Relaxed structures from a DFT study of these cases:
- GeH4 adsorbed on amorphous Si2N2O with 1.7 NH2, 3.4 OH and 3.4 NH per nm²
- the reaction O-H* + GeH4 → O-GeH3* + H2 on amorphous Si2N2O with 1.7 NH2, 3.4 OH and 3.4 NH per nm²
- the reaction GeH4 → GeH3* + H* (with the H going to the surface's N or O, opening one of the surface's Si-N bonds) on amorphous Si2N2O with 1.7 NH2, 3.4 OH and 3.4 NH per nm²
- the reaction N-H* + GeH4 → N-GeH3* + H2 on amorphous Si2N2O with 1.7 NH2, 3.4 OH and 3.4 NH per nm²

They can include metastable forms and reference structures, such as a clean host or a free molecule. Learned potentials proposed many of the starting structures, and made any amorphous part.

A slab (GeH28N38O18Si35), relaxed in r2SCAN+rVV10 with the first 43 atoms held:
120
Lattice="10.922 0 0 0.0679 10.7905 0 0 0 30" pbc="T T F"
H 0.708 9.594 6
H 10.115 7.177 6.79
N 0.896 10.101 6.853
H 7.608 5.787 6.981
H 4.85 7.588 7.139
H 3.106 3.447 7.18
H 0.412 4.178 7.15
H 6.426 8.573 7.28
H 3.903 5.499 7.486
H 7.761 3.693 7.649
O 9.733 1.228 7.785
H 4.053 0.94 7.923
N 7.094 8.241 7.956
Si 10.594 10.637 7.956
N 2.712 3.195 8.079
Si 4.576 6.609 8.206
Si 7.427 6.565 8.23
Si 10.137 7.73 8.165
N 9.49 9.339 8.226
N 7.232 0.273 8.261
Si 1.631 9.395 8.302
H 3.095 9.39 8.338
N 7.762 3.068 8.436
Si 1.142 3.917 8.402
H 6.286 0.528 8.525
Si 8.35 1.5 8.583
N 0.922 7.84 8.628
Si 3.59 1.934 8.909
Si 7.85 9.495 8.861
N 6.018 6.035 9.082
N 8.939 6.819 9.06
N 0.775 10.541 9.269
N 3.588 7.161 9.469
O 0.424 2.97 9.571
N 1.164 5.246 9.554
Si 1.85 6.815 9.665
O 4.874 2.335 9.835
O 2.588 1.441 10.069
Si 8.107 3.356 10.133
N 8.503 1.684 10.304
N 9.365 4.446 10.44
Si 9.002 6.091 10.548
Si 0.161 4.258 10.594
Si 1.458 0.439 10.609
N 7.653 9.661 10.61
Si 6.163 5.467 10.73
N 6.687 3.829 10.953
Si 3.831 7.172 11.187
Si 7.767 0.539 11.258
Si 5.566 2.568 11.289
O 10.335 6.609 11.292
N 2.1 7.254 11.347
O 2.449 10.033 11.269
N 7.524 6.31 11.391
O 4.796 5.889 11.498
N 0.434 1.04 11.889
N 6.267 1.113 11.976
O 4.386 8.369 12.14
Si 1.804 8.779 12.067
N 0.133 9.109 12.077
O 4.591 3.363 12.292
N 0.421 4.021 12.321
Si 7.959 9.208 12.315
N 8.796 10.727 12.538
Si 10.424 7.639 12.555
Si 10.465 10.614 12.684
Si 0.833 2.421 12.867
Si 8.01 6.411 13.034
N 8.824 7.916 12.974
N 2.451 2.233 13.334
Si 5.914 0.174 13.448
N 6.624 9.33 13.402
Si 3.686 3.371 13.603
Si 10.744 5.073 13.717
N 0.364 6.741 13.706
N 2.306 8.676 13.718
Si 3.978 8.973 13.655
N 8.983 5.155 13.762
N 4.302 10.678 13.75
O 3.198 4.82 14.111
O 10.896 2.15 14.258
N 6.869 6.453 14.289
O 10.713 10.473 14.315
Si 3.244 1.126 14.415
O 6.59 0.964 14.728
Si 6.441 8.094 14.687
O 6.815 3.683 14.785
Si 1.375 7.669 14.781
N 4.384 2.411 14.873
N 4.771 8.201 14.946
Si 7.683 5.051 14.977
N 0.625 4.563 15.144
Si 0.33 0.885 15.227
Si 6.038 2.369 15.361
H 4.246 7.439 15.374
N 2.012 0.672 15.514
Si 2.257 5.007 15.466
H 10.789 9.09 15.523
H 0.338 3.691 15.56
N 2.358 6.676 15.781
O 0.514 8.482 15.906
O 7.383 8.472 15.976
H 7.406 9.408 16.192
H 2.272 10.717 16.176
H 3.379 3.392 16.459
H 9.546 1.047 16.65
N 8.038 5.237 16.621
O 10.506 1.002 16.66
O 2.823 4.143 16.718
H 2.212 6.912 16.757
H 8.442 6.117 16.911
N 6.378 2.34 17.033
H 8.437 4.467 17.137
H 5.051 10.464 17.056
H 6.335 3.224 17.523
H 2.956 9.242 17.549
H 5.99 1.607 17.607
Ge 4.378 9.501 18.029
H 5.157 8.203 18.095
H 4.321 10.156 19.405

A slab (GeH28N38O18Si35), relaxed in r2SCAN+rVV10 with the first 43 atoms held:
120
Lattice="10.922 0 0 0.0679 10.7905 0 0 0 30" pbc="T T F"
H 0.708 9.594 6
H 10.115 7.177 6.79
N 0.896 10.101 6.853
H 7.608 5.787 6.981
H 4.85 7.588 7.139
H 3.106 3.447 7.18
H 0.412 4.178 7.15
H 6.426 8.573 7.28
H 3.903 5.499 7.486
H 7.761 3.693 7.649
O 9.733 1.228 7.785
H 4.053 0.94 7.923
N 7.094 8.241 7.956
Si 10.594 10.637 7.956
N 2.712 3.195 8.079
Si 4.576 6.609 8.206
Si 7.427 6.565 8.23
Si 10.137 7.73 8.165
N 9.49 9.339 8.226
N 7.232 0.273 8.261
Si 1.631 9.395 8.302
H 3.095 9.39 8.338
N 7.762 3.068 8.436
Si 1.142 3.917 8.402
H 6.286 0.528 8.525
Si 8.35 1.5 8.583
N 0.922 7.84 8.628
Si 3.59 1.934 8.909
Si 7.85 9.495 8.861
N 6.018 6.035 9.082
N 8.939 6.819 9.06
N 0.775 10.541 9.269
N 3.588 7.161 9.469
O 0.424 2.97 9.571
N 1.164 5.246 9.554
Si 1.85 6.815 9.665
O 4.874 2.335 9.835
O 2.588 1.441 10.069
Si 8.107 3.356 10.133
N 8.503 1.684 10.304
N 9.365 4.446 10.44
Si 9.002 6.091 10.548
Si 0.161 4.258 10.594
Si 1.458 0.44 10.607
N 7.652 9.657 10.614
Si 6.162 5.466 10.729
N 6.686 3.828 10.954
Si 3.834 7.177 11.188
Si 7.765 0.536 11.254
Si 5.567 2.564 11.29
O 10.338 6.606 11.289
N 2.103 7.256 11.347
O 2.451 10.036 11.27
N 7.522 6.31 11.388
O 4.796 5.891 11.499
N 0.432 1.041 11.884
N 6.265 1.106 11.964
O 4.39 8.376 12.14
Si 1.806 8.781 12.066
N 0.135 9.108 12.067
O 4.599 3.359 12.304
N 0.422 4.017 12.321
Si 7.957 9.213 12.328
Si 10.424 7.641 12.548
N 8.799 10.731 12.535
Si 10.466 10.613 12.676
Si 0.833 2.415 12.868
Si 8 6.416 13.031
N 8.826 7.916 12.972
N 2.451 2.229 13.332
N 6.636 9.341 13.432
Si 5.926 0.187 13.456
Si 3.68 3.373 13.606
Si 10.746 5.072 13.703
N 8.983 5.152 13.747
N 0.363 6.741 13.699
N 2.308 8.681 13.718
Si 3.985 8.981 13.658
N 4.311 10.689 13.76
O 3.176 4.821 14.108
O 10.903 2.145 14.264
N 6.88 6.456 14.299
O 10.73 10.465 14.302
Si 3.244 1.13 14.422
O 6.608 1.036 14.684
Si 6.445 8.103 14.72
Si 1.371 7.674 14.773
N 4.361 2.428 14.894
O 6.733 3.762 14.918
N 4.771 8.21 14.947
Si 7.721 5.054 14.983
Si 0.33 0.872 15.229
N 0.601 4.573 15.152
Si 6.011 2.374 15.394
H 4.241 7.46 15.387
N 2.014 0.677 15.524
H 0.327 3.682 15.536
Si 2.241 5.012 15.464
H 10.782 9.095 15.512
N 2.344 6.679 15.781
O 0.491 8.472 15.897
O 7.333 8.534 16.025
H 2.282 10.749 16.212
H 3.336 3.375 16.436
H 7.754 7.802 16.488
H 9.54 0.867 16.647
N 8.326 5.239 16.561
O 10.498 0.957 16.657
O 2.808 4.141 16.715
H 9.293 5.52 16.654
H 5.287 5.855 16.736
H 2.206 6.92 16.756
N 6.315 2.191 17.061
H 8.096 4.536 17.249
H 6.251 1.261 17.449
H 5.96 2.869 17.719
Ge 5.219 6.056 18.24
H 3.835 6.539 18.643
H 6.269 7.064 18.678
H 5.497 4.723 18.927

A slab (GeH28N38O18Si35), relaxed in r2SCAN+rVV10 with the first 43 atoms held:
120
Lattice="10.922 0 0 0.0679 10.7905 0 0 0 30" pbc="T T F"
H 0.708 9.594 6
H 10.115 7.177 6.79
N 0.896 10.101 6.853
H 7.608 5.787 6.981
H 4.85 7.588 7.139
H 3.106 3.447 7.18
H 0.412 4.178 7.15
H 6.426 8.573 7.28
H 3.903 5.499 7.486
H 7.761 3.693 7.649
O 9.733 1.228 7.785
H 4.053 0.94 7.923
N 7.094 8.241 7.956
Si 10.594 10.637 7.956
N 2.712 3.195 8.079
Si 4.576 6.609 8.206
Si 7.427 6.565 8.23
Si 10.137 7.73 8.165
N 9.49 9.339 8.226
N 7.232 0.273 8.261
Si 1.631 9.395 8.302
H 3.095 9.39 8.338
N 7.762 3.068 8.436
Si 1.142 3.917 8.402
H 6.286 0.528 8.525
Si 8.35 1.5 8.583
N 0.922 7.84 8.628
Si 3.59 1.934 8.909
Si 7.85 9.495 8.861
N 6.018 6.035 9.082
N 8.939 6.819 9.06
N 0.775 10.541 9.269
N 3.588 7.161 9.469
O 0.424 2.97 9.571
N 1.164 5.246 9.554
Si 1.85 6.815 9.665
O 4.874 2.335 9.835
O 2.588 1.441 10.069
Si 8.107 3.356 10.133
N 8.503 1.684 10.304
N 9.365 4.446 10.44
Si 9.002 6.091 10.548
Si 0.161 4.258 10.594
Si 1.458 0.44 10.607
N 7.651 9.658 10.614
Si 6.162 5.466 10.729
N 6.686 3.828 10.954
Si 3.834 7.178 11.187
Si 7.764 0.537 11.255
Si 5.567 2.565 11.291
O 10.337 6.607 11.289
N 2.103 7.257 11.347
O 2.451 10.037 11.27
N 7.523 6.31 11.388
O 4.796 5.892 11.499
N 0.431 1.041 11.883
N 6.265 1.108 11.97
O 4.389 8.378 12.138
Si 1.806 8.782 12.066
N 0.135 9.109 12.069
O 4.597 3.359 12.302
N 0.424 4.018 12.321
Si 7.958 9.214 12.328
Si 10.425 7.641 12.548
N 8.798 10.732 12.535
Si 10.465 10.614 12.677
Si 0.832 2.416 12.866
Si 8.003 6.417 13.029
N 8.827 7.917 12.972
N 2.45 2.226 13.33
N 6.638 9.342 13.434
Si 5.926 0.188 13.463
Si 3.678 3.37 13.604
Si 10.749 5.072 13.705
N 8.986 5.154 13.749
N 0.366 6.74 13.698
N 2.307 8.683 13.718
Si 3.984 8.978 13.657
N 4.312 10.685 13.767
O 3.176 4.819 14.104
O 10.898 2.149 14.26
N 6.879 6.456 14.294
O 10.724 10.469 14.303
Si 3.241 1.127 14.425
O 6.607 1.032 14.699
Si 6.446 8.1 14.713
Si 1.372 7.674 14.775
N 4.359 2.424 14.892
O 6.728 3.762 14.887
N 4.77 8.192 14.938
Si 7.716 5.053 14.976
Si 0.324 0.878 15.228
N 0.607 4.572 15.153
Si 6.01 2.382 15.388
H 4.245 7.427 15.358
N 2.007 0.681 15.524
H 0.327 3.686 15.544
Si 2.246 5.012 15.465
H 10.78 9.096 15.507
N 2.349 6.68 15.778
O 0.486 8.47 15.894
O 7.33 8.536 16.02
H 2.271 10.749 16.208
H 3.335 3.374 16.442
H 7.722 7.801 16.505
H 9.532 0.887 16.645
N 8.283 5.23 16.567
O 10.491 0.971 16.655
O 2.826 4.155 16.716
H 9.234 5.551 16.687
H 2.226 6.927 16.754
N 6.326 2.254 17.062
H 4.971 10.401 17.061
H 8.07 4.503 17.236
H 6.209 1.344 17.484
H 2.862 9.221 17.6
H 5.96 2.962 17.681
Ge 4.305 9.448 18.04
H 5.035 8.12 18.082
H 4.287 10.081 19.427

A slab (GeH28N38O18Si35), relaxed in r2SCAN+rVV10 with the first 43 atoms held:
120
Lattice="10.922 0 0 0.0679 10.7905 0 0 0 30" pbc="T T F"
H 0.708 9.594 6
H 10.115 7.177 6.79
N 0.896 10.101 6.853
H 7.608 5.787 6.981
H 4.85 7.588 7.139
H 3.106 3.447 7.18
H 0.412 4.178 7.15
H 6.426 8.573 7.28
H 3.903 5.499 7.486
H 7.761 3.693 7.649
O 9.733 1.228 7.785
H 4.053 0.94 7.923
N 7.094 8.241 7.956
Si 10.594 10.637 7.956
N 2.712 3.195 8.079
Si 4.576 6.609 8.206
Si 7.427 6.565 8.23
Si 10.137 7.73 8.165
N 9.49 9.339 8.226
N 7.232 0.273 8.261
Si 1.631 9.395 8.302
H 3.095 9.39 8.338
N 7.762 3.068 8.436
Si 1.142 3.917 8.402
H 6.286 0.528 8.525
Si 8.35 1.5 8.583
N 0.922 7.84 8.628
Si 3.59 1.934 8.909
Si 7.85 9.495 8.861
N 6.018 6.035 9.082
N 8.939 6.819 9.06
N 0.775 10.541 9.269
N 3.588 7.161 9.469
O 0.424 2.97 9.571
N 1.164 5.246 9.554
Si 1.85 6.815 9.665
O 4.874 2.335 9.835
O 2.588 1.441 10.069
Si 8.107 3.356 10.133
N 8.503 1.684 10.304
N 9.365 4.446 10.44
Si 9.002 6.091 10.548
Si 0.161 4.258 10.594
Si 1.458 0.44 10.607
N 7.65 9.658 10.614
Si 6.162 5.466 10.729
N 6.686 3.828 10.954
Si 3.834 7.178 11.187
Si 7.764 0.537 11.255
Si 5.566 2.565 11.291
O 10.337 6.607 11.289
N 2.103 7.257 11.347
O 2.451 10.037 11.271
N 7.522 6.31 11.387
O 4.796 5.892 11.499
N 0.43 1.041 11.883
N 6.265 1.108 11.972
O 4.39 8.378 12.138
Si 1.806 8.782 12.066
N 0.135 9.109 12.07
O 4.596 3.36 12.301
N 0.423 4.018 12.321
Si 7.958 9.214 12.328
Si 10.425 7.641 12.549
N 8.798 10.732 12.535
Si 10.465 10.614 12.677
Si 0.832 2.415 12.867
Si 8.003 6.417 13.028
N 8.826 7.917 12.971
N 2.45 2.225 13.33
N 6.639 9.343 13.435
Si 5.927 0.189 13.465
Si 3.677 3.371 13.603
Si 10.748 5.072 13.704
N 8.985 5.155 13.747
N 0.365 6.74 13.699
N 2.308 8.682 13.718
Si 3.984 8.978 13.658
N 4.313 10.685 13.769
O 3.174 4.819 14.103
O 10.899 2.147 14.26
N 6.877 6.455 14.291
O 10.722 10.468 14.305
Si 3.241 1.128 14.425
O 6.608 1.033 14.7
Si 6.447 8.1 14.712
Si 1.373 7.673 14.774
N 4.359 2.426 14.891
O 6.728 3.761 14.882
N 4.77 8.193 14.94
Si 7.715 5.053 14.973
Si 0.325 0.877 15.229
N 0.604 4.572 15.152
Si 6.01 2.383 15.387
H 4.245 7.427 15.359
N 2.007 0.679 15.523
H 0.325 3.686 15.543
Si 2.244 5.011 15.464
H 10.78 9.094 15.507
N 2.349 6.678 15.778
O 0.487 8.469 15.894
O 7.333 8.531 16.019
H 2.272 10.744 16.205
H 3.335 3.372 16.437
H 7.717 7.793 16.505
H 9.536 0.877 16.649
N 8.28 5.232 16.566
O 10.493 0.968 16.657
O 2.819 4.148 16.714
H 9.234 5.546 16.686
H 2.224 6.924 16.754
N 6.325 2.261 17.061
H 4.978 10.401 17.076
H 8.065 4.502 17.23
H 6.228 1.349 17.483
H 2.873 9.204 17.595
H 5.944 2.962 17.68
Ge 4.317 9.427 18.037
H 5.057 8.103 18.052
H 4.301 10.031 19.438

A slab (GeH28N38O18Si35), relaxed in r2SCAN+rVV10 with the first 43 atoms held:
120
Lattice="10.922 0 0 0.0679 10.7905 0 0 0 30" pbc="T T F"
H 0.708 9.594 6
H 10.115 7.177 6.79
N 0.896 10.101 6.853
H 7.608 5.787 6.981
H 4.85 7.588 7.139
H 3.106 3.447 7.18
H 0.412 4.178 7.15
H 6.426 8.573 7.28
H 3.903 5.499 7.486
H 7.761 3.693 7.649
O 9.733 1.228 7.785
H 4.053 0.94 7.923
N 7.094 8.241 7.956
Si 10.594 10.637 7.956
N 2.712 3.195 8.079
Si 4.576 6.609 8.206
Si 7.427 6.565 8.23
Si 10.137 7.73 8.165
N 9.49 9.339 8.226
N 7.232 0.273 8.261
Si 1.631 9.395 8.302
H 3.095 9.39 8.338
N 7.762 3.068 8.436
Si 1.142 3.917 8.402
H 6.286 0.528 8.525
Si 8.35 1.5 8.583
N 0.922 7.84 8.628
Si 3.59 1.934 8.909
Si 7.85 9.495 8.861
N 6.018 6.035 9.082
N 8.939 6.819 9.06
N 0.775 10.541 9.269
N 3.588 7.161 9.469
O 0.424 2.97 9.571
N 1.164 5.246 9.554
Si 1.85 6.815 9.665
O 4.874 2.335 9.835
O 2.588 1.441 10.069
Si 8.107 3.356 10.133
N 8.503 1.684 10.304
N 9.365 4.446 10.44
Si 9.002 6.091 10.548
Si 0.161 4.258 10.594
Si 1.458 0.441 10.607
N 7.65 9.658 10.614
Si 6.162 5.466 10.729
N 6.686 3.828 10.955
Si 3.834 7.178 11.187
Si 7.764 0.537 11.255
Si 5.566 2.565 11.291
O 10.337 6.606 11.289
N 2.103 7.257 11.347
O 2.451 10.037 11.27
N 7.523 6.31 11.388
O 4.796 5.892 11.499
N 0.43 1.041 11.883
N 6.265 1.108 11.971
O 4.39 8.378 12.137
Si 1.806 8.782 12.065
N 0.134 9.108 12.068
O 4.596 3.36 12.301
N 0.423 4.018 12.321
Si 7.958 9.214 12.328
Si 10.425 7.641 12.549
N 8.798 10.732 12.535
Si 10.465 10.614 12.677
Si 0.832 2.415 12.867
Si 8.003 6.417 13.029
N 8.826 7.917 12.972
N 2.45 2.226 13.329
N 6.638 9.342 13.435
Si 5.927 0.188 13.464
Si 3.677 3.371 13.603
Si 10.749 5.072 13.705
N 8.986 5.155 13.748
N 0.365 6.741 13.7
N 2.307 8.683 13.717
Si 3.984 8.978 13.656
N 4.313 10.685 13.767
O 3.175 4.819 14.104
O 10.898 2.147 14.261
N 6.878 6.455 14.292
O 10.723 10.467 14.303
Si 3.241 1.127 14.424
O 6.606 1.032 14.701
Si 6.446 8.099 14.713
Si 1.372 7.675 14.774
N 4.359 2.425 14.891
O 6.727 3.762 14.882
N 4.769 8.192 14.938
Si 7.715 5.052 14.974
Si 0.325 0.876 15.228
N 0.607 4.572 15.152
Si 6.008 2.383 15.387
H 4.244 7.427 15.358
N 2.007 0.678 15.522
H 0.328 3.686 15.543
Si 2.246 5.013 15.464
H 10.777 9.092 15.513
N 2.35 6.68 15.777
O 0.489 8.471 15.896
O 7.331 8.531 16.021
H 2.273 10.743 16.204
H 3.333 3.375 16.443
H 7.724 7.795 16.501
H 9.534 0.881 16.645
N 8.283 5.228 16.565
O 10.492 0.967 16.656
O 2.824 4.155 16.717
H 9.24 5.533 16.688
H 2.228 6.928 16.753
N 6.323 2.261 17.061
H 4.995 10.369 17.085
H 8.056 4.506 17.234
H 6.222 1.349 17.484
H 2.856 9.224 17.602
H 5.941 2.963 17.68
Ge 4.304 9.417 18.046
H 5.004 8.072 18.071
H 4.297 10.029 19.443

A slab (GeH28N38O18Si35), relaxed in r2SCAN+rVV10 with the first 43 atoms held:
120
Lattice="10.922 0 0 0.0679 10.7905 0 0 0 30" pbc="T T F"
H 0.708 9.594 6
H 10.115 7.177 6.79
N 0.896 10.101 6.853
H 7.608 5.787 6.981
H 4.85 7.588 7.139
H 3.106 3.447 7.18
H 0.412 4.178 7.15
H 6.426 8.573 7.28
H 3.903 5.499 7.486
H 7.761 3.693 7.649
O 9.733 1.228 7.785
H 4.053 0.94 7.923
N 7.094 8.241 7.956
Si 10.594 10.637 7.956
N 2.712 3.195 8.079
Si 4.576 6.609 8.206
Si 7.427 6.565 8.23
Si 10.137 7.73 8.165
N 9.49 9.339 8.226
N 7.232 0.273 8.261
Si 1.631 9.395 8.302
H 3.095 9.39 8.338
N 7.762 3.068 8.436
Si 1.142 3.917 8.402
H 6.286 0.528 8.525
Si 8.35 1.5 8.583
N 0.922 7.84 8.628
Si 3.59 1.934 8.909
Si 7.85 9.495 8.861
N 6.018 6.035 9.082
N 8.939 6.819 9.06
N 0.775 10.541 9.269
N 3.588 7.161 9.469
O 0.424 2.97 9.571
N 1.164 5.246 9.554
Si 1.85 6.815 9.665
O 4.874 2.335 9.835
O 2.588 1.441 10.069
Si 8.107 3.356 10.133
N 8.503 1.684 10.304
N 9.365 4.446 10.44
Si 9.002 6.091 10.548
Si 0.161 4.258 10.594
Si 1.458 0.44 10.608
N 7.652 9.656 10.613
Si 6.162 5.466 10.729
N 6.686 3.828 10.954
Si 3.834 7.177 11.188
Si 7.765 0.536 11.253
Si 5.567 2.564 11.29
O 10.338 6.607 11.288
N 2.103 7.257 11.347
O 2.451 10.036 11.269
N 7.522 6.31 11.388
O 4.795 5.891 11.498
N 0.433 1.041 11.885
N 6.265 1.105 11.964
O 4.39 8.376 12.139
Si 1.806 8.782 12.066
N 0.135 9.109 12.071
O 4.601 3.359 12.305
N 0.424 4.018 12.321
Si 7.957 9.212 12.328
Si 10.424 7.641 12.548
N 8.798 10.73 12.534
Si 10.465 10.614 12.678
Si 0.834 2.416 12.867
Si 8.002 6.416 13.031
N 8.826 7.915 12.972
N 2.452 2.23 13.331
N 6.637 9.339 13.434
Si 5.926 0.186 13.457
Si 3.681 3.373 13.607
Si 10.747 5.072 13.703
N 8.985 5.152 13.746
N 0.364 6.74 13.699
N 2.308 8.682 13.718
Si 3.985 8.98 13.658
N 4.312 10.689 13.76
O 3.178 4.821 14.11
O 10.903 2.148 14.262
N 6.881 6.454 14.299
O 10.721 10.47 14.306
Si 3.244 1.13 14.421
O 6.611 1.033 14.685
Si 6.445 8.1 14.72
Si 1.372 7.674 14.773
N 4.361 2.426 14.895
O 6.733 3.758 14.904
N 4.77 8.207 14.946
Si 7.721 5.05 14.979
Si 0.329 0.876 15.23
N 0.603 4.573 15.152
Si 6.013 2.374 15.39
H 4.239 7.459 15.386
N 2.013 0.676 15.522
H 0.327 3.685 15.539
Si 2.242 5.013 15.465
H 10.785 9.1 15.505
N 2.344 6.68 15.782
O 0.491 8.475 15.893
O 7.332 8.529 16.026
H 2.279 10.746 16.208
H 3.336 3.376 16.44
H 7.74 7.793 16.497
N 8.319 5.221 16.562
H 9.542 0.89 16.654
O 10.501 0.972 16.659
O 2.81 4.144 16.718
H 9.284 5.508 16.662
H 5.292 5.858 16.717
H 2.205 6.922 16.757
N 6.323 2.201 17.058
H 8.093 4.504 17.236
H 6.261 1.272 17.45
H 5.962 2.88 17.712
Ge 5.235 6.06 18.221
H 3.855 6.548 18.633
H 6.29 7.065 18.655
H 5.514 4.726 18.907

A slab (H24N38O18Si35), relaxed in r2SCAN+rVV10 with the first 43 atoms held:
115
Lattice="10.922 0 0 0.0679 10.7905 0 0 0 32.5" pbc="T T F"
H 0.708 9.594 6
H 10.115 7.177 6.79
N 0.896 10.101 6.853
H 7.609 5.787 6.981
H 4.85 7.588 7.139
H 3.106 3.447 7.18
H 0.412 4.178 7.151
H 6.426 8.573 7.28
H 3.903 5.499 7.486
H 7.761 3.693 7.649
O 9.733 1.228 7.785
H 4.053 0.94 7.923
N 7.094 8.241 7.956
Si 10.594 10.637 7.956
N 2.712 3.195 8.079
Si 4.576 6.609 8.206
Si 7.427 6.565 8.23
Si 10.137 7.73 8.165
N 9.49 9.339 8.226
N 7.232 0.273 8.261
Si 1.631 9.395 8.302
H 3.095 9.39 8.338
N 7.762 3.069 8.437
Si 1.142 3.917 8.402
H 6.286 0.528 8.525
Si 8.35 1.501 8.583
N 0.922 7.84 8.628
Si 3.59 1.934 8.909
Si 7.85 9.495 8.861
N 6.018 6.035 9.082
N 8.939 6.819 9.06
N 0.775 10.541 9.269
N 3.588 7.161 9.469
O 0.424 2.97 9.571
N 1.164 5.246 9.554
Si 1.85 6.815 9.665
O 4.874 2.335 9.835
O 2.588 1.441 10.069
Si 8.107 3.356 10.133
N 8.503 1.684 10.305
N 9.365 4.446 10.44
Si 9.002 6.091 10.548
Si 0.161 4.258 10.594
Si 1.458 0.44 10.608
N 7.651 9.656 10.614
Si 6.162 5.465 10.729
N 6.686 3.828 10.954
Si 3.834 7.177 11.188
Si 7.765 0.535 11.253
Si 5.567 2.564 11.289
O 10.337 6.606 11.29
N 2.103 7.257 11.347
O 2.451 10.036 11.27
N 7.522 6.309 11.388
O 4.795 5.891 11.498
N 0.431 1.041 11.884
N 6.265 1.106 11.964
O 4.39 8.375 12.141
Si 1.806 8.781 12.067
N 0.135 9.107 12.069
O 4.598 3.359 12.3
N 0.42 4.018 12.322
Si 7.957 9.213 12.328
Si 10.423 7.64 12.55
N 8.798 10.73 12.534
Si 10.465 10.612 12.677
Si 0.831 2.415 12.867
Si 7.999 6.416 13.03
N 8.825 7.915 12.972
N 2.449 2.229 13.328
N 6.637 9.342 13.433
Si 5.926 0.188 13.456
Si 3.677 3.374 13.601
Si 10.745 5.072 13.707
N 0.363 6.741 13.701
N 2.308 8.681 13.719
Si 3.986 8.98 13.66
N 8.981 5.154 13.753
N 4.312 10.689 13.759
O 3.173 4.821 14.101
O 10.902 2.145 14.264
N 6.872 6.456 14.293
O 10.724 10.466 14.304
Si 3.243 1.13 14.418
O 6.611 1.038 14.685
Si 6.446 8.104 14.718
Si 1.373 7.673 14.775
N 4.359 2.428 14.889
O 6.73 3.764 14.925
N 4.773 8.211 14.95
Si 7.714 5.06 14.985
Si 0.329 0.872 15.229
N 0.604 4.573 15.154
Si 6.006 2.374 15.392
H 4.244 7.465 15.398
N 2.013 0.675 15.52
H 0.328 3.684 15.541
Si 2.244 5.012 15.463
H 10.778 9.09 15.518
N 2.349 6.679 15.781
O 0.494 8.472 15.899
O 7.339 8.526 16.023
H 2.281 10.744 16.204
H 3.334 3.371 16.43
H 7.741 7.784 16.489
N 8.297 5.268 16.568
H 9.543 0.866 16.651
O 10.5 0.959 16.659
O 2.82 4.146 16.711
H 9.261 5.557 16.672
H 2.208 6.918 16.757
N 6.299 2.188 17.063
H 8.062 4.573 17.262
H 6.248 1.253 17.441
H 5.908 2.848 17.719

A slab (H24N38O18Si35), relaxed in r2SCAN+rVV10 with the first 43 atoms held:
115
Lattice="10.922 0 0 0.0679 10.7905 0 0 0 32.5" pbc="T T F"
H 0.708 9.594 6
H 10.115 7.177 6.79
N 0.896 10.101 6.853
H 7.609 5.787 6.981
H 4.85 7.588 7.139
H 3.106 3.447 7.18
H 0.412 4.178 7.151
H 6.426 8.573 7.28
H 3.903 5.499 7.486
H 7.761 3.693 7.649
O 9.733 1.228 7.785
H 4.053 0.94 7.923
N 7.094 8.241 7.956
Si 10.594 10.637 7.956
N 2.712 3.195 8.079
Si 4.576 6.609 8.206
Si 7.427 6.565 8.23
Si 10.137 7.73 8.165
N 9.49 9.339 8.226
N 7.232 0.273 8.261
Si 1.631 9.395 8.302
H 3.095 9.39 8.338
N 7.762 3.069 8.437
Si 1.142 3.917 8.402
H 6.286 0.528 8.525
Si 8.35 1.501 8.583
N 0.922 7.84 8.628
Si 3.59 1.934 8.909
Si 7.85 9.495 8.861
N 6.018 6.035 9.082
N 8.939 6.819 9.06
N 0.775 10.541 9.269
N 3.588 7.161 9.469
O 0.424 2.97 9.571
N 1.164 5.246 9.554
Si 1.85 6.815 9.665
O 4.874 2.335 9.835
O 2.588 1.441 10.069
Si 8.107 3.356 10.133
N 8.503 1.684 10.305
N 9.365 4.446 10.44
Si 9.002 6.091 10.548
Si 0.161 4.258 10.594
Si 1.458 0.44 10.607
N 7.65 9.655 10.613
Si 6.16 5.464 10.727
N 6.685 3.827 10.954
Si 3.834 7.176 11.188
Si 7.761 0.535 11.251
Si 5.565 2.563 11.292
O 10.336 6.603 11.293
N 2.104 7.256 11.347
O 2.45 10.036 11.27
N 7.521 6.308 11.383
O 4.793 5.887 11.496
N 0.43 1.042 11.884
N 6.262 1.104 11.961
O 4.392 8.373 12.142
Si 1.805 8.781 12.066
N 0.132 9.106 12.062
O 4.604 3.356 12.316
N 0.42 4.017 12.325
Si 7.953 9.214 12.328
Si 10.419 7.642 12.55
N 8.796 10.731 12.532
Si 10.462 10.611 12.668
Si 0.831 2.414 12.871
Si 7.993 6.414 13.025
N 8.819 7.914 12.972
N 2.449 2.228 13.331
N 6.635 9.345 13.436
Si 5.927 0.194 13.461
Si 3.676 3.372 13.612
Si 10.749 5.079 13.706
N 0.365 6.747 13.7
N 2.31 8.684 13.717
Si 3.989 8.982 13.659
N 8.988 5.165 13.757
N 4.312 10.691 13.759
O 3.175 4.819 14.116
O 10.908 2.14 14.274
N 6.849 6.439 14.27
O 10.725 10.457 14.293
Si 3.241 1.128 14.42
O 6.603 1.057 14.68
Si 6.446 8.093 14.713
Si 1.375 7.678 14.774
N 4.352 2.426 14.902
O 6.809 3.73 14.937
Si 7.725 5.072 14.983
N 4.775 8.216 14.953
Si 0.329 0.855 15.226
N 0.597 4.579 15.158
Si 5.993 2.392 15.402
H 4.245 7.473 15.404
N 2.012 0.667 15.521
H 0.34 3.673 15.516
Si 2.239 5.015 15.473
H 10.772 9.084 15.506
N 2.346 6.684 15.781
O 0.494 8.478 15.897
O 7.356 8.474 16.017
H 2.279 10.726 16.195
H 7.823 7.718 16.399
H 3.409 3.452 16.505
N 8.329 5.376 16.545
H 9.558 0.619 16.626
O 10.475 0.907 16.647
O 2.783 4.154 16.734
H 9.329 5.478 16.657
H 2.213 6.925 16.756
N 6.099 2.353 17.104
H 7.901 4.97 17.363
H 7.009 2.444 17.532
H 5.567 1.654 17.601
